Relaxed structures from a DFT study of the reaction SiH2Cl* → SiH* + HCl(g) (elimination from an adsorbed fragment; the group's Cl leaves with one of its own H atoms) at two bonded surface atoms (Ge-SiH2Cl and Ge-H) on otherwise H-covered Ge(110)

They can include metastable forms and reference structures, such as a clean host or a free molecule. Learned potentials proposed many of the starting structures, and made any amorphous part.

A slab (ClGe60H25Si), relaxed in r2SCAN+rVV10 with the first 24 atoms held:
87
Lattice="12.0007 0 0 0 11.3144 0 0 0 25" pbc="T T F"
H 0 0.889 6
H 4 0.889 6
H 8.001 0.889 6
H 2 3.354 6
H 6 3.354 6
H 10.001 3.354 6
H 0 6.546 6
H 4 6.546 6
H 8.001 6.546 6
H 2 9.011 6
H 6 9.011 6
H 10.001 9.011 6
Ge 0 0 7.257
Ge 4 0 7.257
Ge 8.001 0 7.257
Ge 2 4.243 7.257
Ge 6 4.243 7.257
Ge 10.001 4.243 7.257
Ge 0 5.657 7.257
Ge 4 5.657 7.257
Ge 8.001 5.657 7.257
Ge 2 9.9 7.257
Ge 6 9.9 7.257
Ge 10.001 9.9 7.257
Ge 0.001 1.416 9.235
Ge 3.999 1.414 9.239
Ge 7.999 1.416 9.235
Ge 2.001 2.829 9.237
Ge 5.998 2.828 9.236
Ge 10 2.827 9.235
Ge 0.001 7.072 9.235
Ge 4 7.072 9.241
Ge 7.999 7.073 9.235
Ge 2 8.484 9.236
Ge 5.999 8.485 9.235
Ge 10.001 8.483 9.235
Ge 0 0.001 11.226
Ge 2.002 4.242 11.23
Ge 5.997 4.241 11.23
Ge 9.999 4.248 11.221
Ge 0.001 5.658 11.226
Ge 3.999 5.661 11.242
Ge 7.997 5.658 11.226
Ge 1.999 9.896 11.228
Ge 5.999 9.899 11.225
Ge 10.002 9.897 11.227
Ge 3.997 11.312 11.232
Ge 8.002 11.311 11.223
Ge 3.997 1.399 13.236
Ge 8.007 1.418 13.208
Ge 11.997 1.427 13.211
Ge 2.004 2.829 13.224
Ge 5.998 2.814 13.213
Ge 9.999 2.839 13.212
Ge 3.999 7.082 13.242
Ge 8.001 7.069 13.22
Ge 11.997 7.066 13.223
Ge 1.991 8.487 13.225
Ge 6.006 8.487 13.219
Ge 10.001 8.485 13.222
Ge 8.009 0 15.182
Ge 11.989 0.007 15.181
Ge 5.995 4.246 15.177
Ge 1.999 4.257 15.199
Ge 9.999 4.258 15.192
Ge 7.994 5.635 15.189
Ge 11.999 5.643 15.2
Ge 4.002 5.65 15.225
Ge 1.971 9.922 15.193
Ge 6.021 9.921 15.186
Ge 10.002 9.922 15.189
Ge 3.996 11.276 15.214
H 8.005 0.895 16.435
H 11.99 0.9 16.436
H 2.003 3.355 16.446
H 5.992 3.365 16.441
H 9.996 3.354 16.439
H 7.985 6.532 16.442
H 11.99 6.548 16.444
H 1.896 9.024 16.441
H 6.087 9.016 16.433
H 10.004 9.035 16.448
H 4.001 0.863 16.463
Si 4.093 6.763 17.342
H 3.955 8.234 17.285
H 5.364 6.419 18.026
Cl 2.546 6.057 18.519

A slab (Ge60H24Si), relaxed in r2SCAN+rVV10 with the first 24 atoms held:
85
Lattice="12.0007 0 0 0 11.3144 0 0 0 25" pbc="T T F"
H 0 0.889 6
H 4 0.889 6
H 8.001 0.889 6
H 2 3.354 6
H 6 3.354 6
H 10.001 3.354 6
H 0 6.546 6
H 4 6.546 6
H 8.001 6.546 6
H 2 9.011 6
H 6 9.011 6
H 10.001 9.011 6
Ge 0 0 7.257
Ge 4 0 7.257
Ge 8.001 0 7.257
Ge 2 4.243 7.257
Ge 6 4.243 7.257
Ge 10.001 4.243 7.257
Ge 0 5.657 7.257
Ge 4 5.657 7.257
Ge 8.001 5.657 7.257
Ge 2 9.9 7.257
Ge 6 9.9 7.257
Ge 10.001 9.9 7.257
Ge 0 1.417 9.234
Ge 3.996 1.42 9.236
Ge 8.003 1.419 9.237
Ge 1.996 2.828 9.241
Ge 6.001 2.824 9.234
Ge 10.002 2.827 9.236
Ge 3.998 7.071 9.233
Ge 8.003 7.075 9.237
Ge 11.998 7.064 9.244
Ge 1.997 8.484 9.237
Ge 5.998 8.482 9.224
Ge 10.006 8.492 9.244
Ge 0.017 0.032 11.245
Ge 3.989 0.016 11.237
Ge 8.01 0.01 11.237
Ge 1.999 4.232 11.243
Ge 5.999 4.224 11.233
Ge 9.986 4.224 11.237
Ge 3.995 5.638 11.209
Ge 7.996 5.647 11.218
Ge 11.993 5.642 11.238
Ge 1.998 9.906 11.224
Ge 6.002 9.932 11.187
Ge 10.016 9.919 11.235
Ge 5.991 8.444 13.11
Ge 0.02 1.473 13.238
Ge 6 2.825 13.247
Ge 9.985 2.819 13.248
Ge 0.001 7.07 13.218
Ge 4 7.057 13.185
Ge 8.012 7.061 13.204
Ge 2 8.481 13.204
Ge 10.002 8.484 13.209
Ge 3.996 1.417 13.251
Ge 7.974 1.376 13.269
Ge 2.037 2.906 13.306
Ge 5.899 9.813 15.097
Ge 11.954 0.016 15.176
Ge 5.996 4.3 15.182
Ge 10.036 4.272 15.2
Ge 8.027 5.642 15.185
Ge 0.027 5.679 15.216
Ge 1.914 9.906 15.178
Ge 9.992 9.888 15.198
Ge 7.94 11.19 15.243
Ge 3.936 11.251 15.212
Ge 2.121 4.426 15.27
Ge 4.138 5.882 15.321
H 5.886 8.572 16.342
H 6.005 3.41 16.443
H 8.031 6.562 16.42
H 11.947 6.609 16.442
H 1.834 9.023 16.43
H 10.059 8.989 16.446
H 7.883 0.749 16.51
H 4.022 0.795 16.488
H 11.969 0.876 16.454
H 10.017 3.383 16.459
H 2.115 3.513 16.515
Si 4.93 7.395 17.121
H 3.701 8.276 17.189
